Relaxed point defects in ScAl (Pm-3m)

Each is one defect in a periodic cell, named by the atoms that it adds and removes. Nearby atoms may have rearranged, and its site needn't be the most stable one. Unless it was free, the lattice is the bulk crystal's, which may come from another functional.

One Sc vacancy (Al27Sc26), relaxed in r2SCAN:
53
Lattice="10.1331 0 0 0 10.1331 0 0 0 10.1331" pbc="T T T"
Al 0 0 0
Sc 3.311 0 0
Sc 6.822 0 0
Sc 0 3.311 0
Sc 3.36 3.36 0
Sc 6.773 3.36 0
Sc 0 6.822 0
Sc 3.36 6.773 0
Sc 6.773 6.773 0
Al 1.689 1.689 1.689
Al 5.067 1.69 1.69
Al 8.444 1.689 1.689
Al 1.69 5.067 1.69
Al 5.067 5.067 1.669
Al 8.443 5.067 1.69
Al 1.689 8.444 1.689
Al 5.067 8.443 1.69
Al 8.444 8.444 1.689
Sc 0 0 3.311
Sc 3.36 0 3.36
Sc 6.773 0 3.36
Sc 0 3.36 3.36
Sc 3.443 3.443 3.443
Sc 6.69 3.443 3.443
Sc 3.443 6.69 3.443
Sc 6.69 6.69 3.443
Sc 0 6.773 3.36
Al 1.69 1.69 5.067
Al 5.067 1.669 5.067
Al 8.443 1.69 5.067
Al 1.669 5.067 5.067
Al 8.464 5.067 5.067
Al 1.69 8.443 5.067
Al 8.443 8.443 5.067
Al 5.067 8.464 5.067
Sc 3.443 3.443 6.69
Sc 6.69 3.443 6.69
Sc 3.443 6.69 6.69
Sc 6.69 6.69 6.69
Sc 0 0 6.822
Sc 3.36 0 6.773
Sc 6.773 0 6.773
Sc 0 3.36 6.773
Sc 0 6.773 6.773
Al 1.689 1.689 8.444
Al 5.067 1.69 8.443
Al 8.444 1.689 8.444
Al 1.69 5.067 8.443
Al 8.443 5.067 8.443
Al 1.689 8.444 8.444
Al 5.067 8.443 8.443
Al 8.444 8.444 8.444
Al 5.067 5.067 8.464
